Relaxed structures: Ru(0001) on N-ended TaN(10−12) (tungsten carbide structure)

The metal film is strained to fit the substrate, and the learned potential PET-MAD placed it. DFT then relaxed the substrate's upper half and the film's two nearest planes, with the rest of the film rigid.

The substrate's slab alone (42 N and 42 Ta atoms), relaxed in r2SCAN+rVV10:
84
Lattice="7.8439 -2.6183 0 7.7996 10.4732 0 0 0 27.0811" pbc="T T F"
Ta 0.107 0.052 5.5
Ta 6.636 0.052 5.5
Ta 5.322 2.67 5.5
Ta 4.007 5.289 5.5
Ta 10.536 5.289 5.5
Ta 9.221 7.907 5.5
N 2.07 -0.6 6.297
N 8.599 -0.6 6.297
N 7.284 2.019 6.297
N 5.97 4.637 6.297
N 12.499 4.637 6.297
N 11.184 7.255 6.297
Ta 4.038 0.388 6.587
Ta 2.724 3.007 6.587
Ta 9.253 3.007 6.587
Ta 7.938 5.625 6.587
Ta 6.623 8.243 6.587
Ta 13.153 8.243 6.587
N 5.998 -0.267 7.479
N 4.684 2.351 7.479
N 11.213 2.351 7.479
N 9.898 4.969 7.479
N 8.583 7.588 7.479
N 15.113 7.588 7.479
Ta 1.413 0.71 7.897
Ta 7.942 0.71 7.897
Ta 6.628 3.328 7.897
Ta 5.313 5.946 7.897
Ta 11.842 5.946 7.897
Ta 10.527 8.565 7.897
N 3.362 0.049 8.696
N 2.048 2.667 8.696
N 8.577 2.667 8.696
N 7.262 5.286 8.696
N 5.947 7.904 8.696
N 12.477 7.904 8.696
Ta 6.618 -1.595 9.161
Ta 5.303 1.024 9.161
Ta 3.988 3.642 9.161
Ta 10.518 3.642 9.161
Ta 9.203 6.26 9.161
Ta 7.888 8.879 9.161
N 0.714 0.359 10.014
N 7.243 0.359 10.014
N 5.928 2.977 10.014
N 4.613 5.595 10.014
N 11.143 5.595 10.014
N 9.828 8.213 10.014
Ta 3.972 -1.284 10.378
Ta 2.658 1.334 10.378
Ta 9.187 1.334 10.378
Ta 7.872 3.953 10.378
Ta 6.558 6.571 10.378
Ta 13.087 6.571 10.378
N 5.912 -1.949 11.142
N 4.598 0.669 11.142
N 3.283 3.288 11.142
N 9.812 3.288 11.142
N 8.497 5.906 11.142
N 7.183 8.524 11.142
Ta 7.911 -0.946 11.765
Ta 6.596 1.673 11.765
Ta 5.282 4.291 11.765
Ta 11.811 4.291 11.765
Ta 10.496 6.909 11.765
Ta 9.182 9.527 11.765
N 1.991 0.999 12.373
N 8.52 0.999 12.373
N 7.205 3.618 12.373
N 5.891 6.236 12.373
N 12.42 6.236 12.373
N 11.105 8.854 12.373
Ta 5.174 -0.681 12.884
Ta 3.859 1.937 12.884
Ta 10.388 1.937 12.884
Ta 9.073 4.556 12.884
Ta 7.759 7.174 12.884
Ta 14.288 7.174 12.884
N 6.699 -1.554 13.646
N 5.385 1.064 13.646
N 4.07 3.683 13.646
N 10.599 3.683 13.646
N 9.284 6.301 13.646
N 7.97 8.919 13.646

The strained film alone (60 Ru atoms), relaxed in r2SCAN+rVV10:
60
Lattice="7.8439 -2.6183 0 7.7996 10.4732 0 0 0 27.0811" pbc="T T F"
Ru 8.192 -1.241 16.152
Ru 5.578 -0.368 16.152
Ru 2.963 0.505 16.152
Ru 10.275 0.679 16.152
Ru 7.66 1.552 16.152
Ru 5.046 2.425 16.152
Ru 9.743 3.472 16.152
Ru 7.129 4.345 16.152
Ru 4.514 5.217 16.152
Ru 11.826 5.392 16.152
Ru 9.211 6.265 16.152
Ru 6.597 7.138 16.152
Ru 13.909 7.312 16.152
Ru 11.294 8.185 16.152
Ru 8.68 9.058 16.152
Ru 6.616 -1.611 18.141
Ru 4.002 -0.738 18.141
Ru 1.387 0.135 18.141
Ru 8.699 0.309 18.141
Ru 6.085 1.182 18.141
Ru 3.47 2.055 18.141
Ru 10.782 2.23 18.141
Ru 8.167 3.102 18.141
Ru 5.553 3.975 18.141
Ru 12.865 4.15 18.141
Ru 10.25 5.022 18.141
Ru 7.636 5.895 18.141
Ru 12.333 6.942 18.141
Ru 9.718 7.815 18.141
Ru 7.104 8.688 18.141
Ru 8.19 -1.241 20.205
Ru 5.575 -0.368 20.205
Ru 2.96 0.505 20.205
Ru 10.272 0.679 20.205
Ru 7.658 1.552 20.205
Ru 5.043 2.425 20.205
Ru 9.741 3.472 20.205
Ru 7.126 4.345 20.205
Ru 4.511 5.218 20.205
Ru 11.823 5.392 20.205
Ru 9.209 6.265 20.205
Ru 6.594 7.138 20.205
Ru 13.906 7.312 20.205
Ru 11.292 8.185 20.205
Ru 8.677 9.058 20.205
Ru 6.624 -1.59 22.333
Ru 4.009 -0.717 22.333
Ru 1.394 0.156 22.333
Ru 8.707 0.33 22.333
Ru 6.092 1.203 22.333
Ru 3.477 2.076 22.333
Ru 10.789 2.25 22.333
Ru 8.175 3.123 22.333
Ru 5.56 3.996 22.333
Ru 12.872 4.17 22.333
Ru 10.258 5.043 22.333
Ru 7.643 5.916 22.333
Ru 12.34 6.963 22.333
Ru 9.726 7.836 22.333
Ru 7.111 8.709 22.333
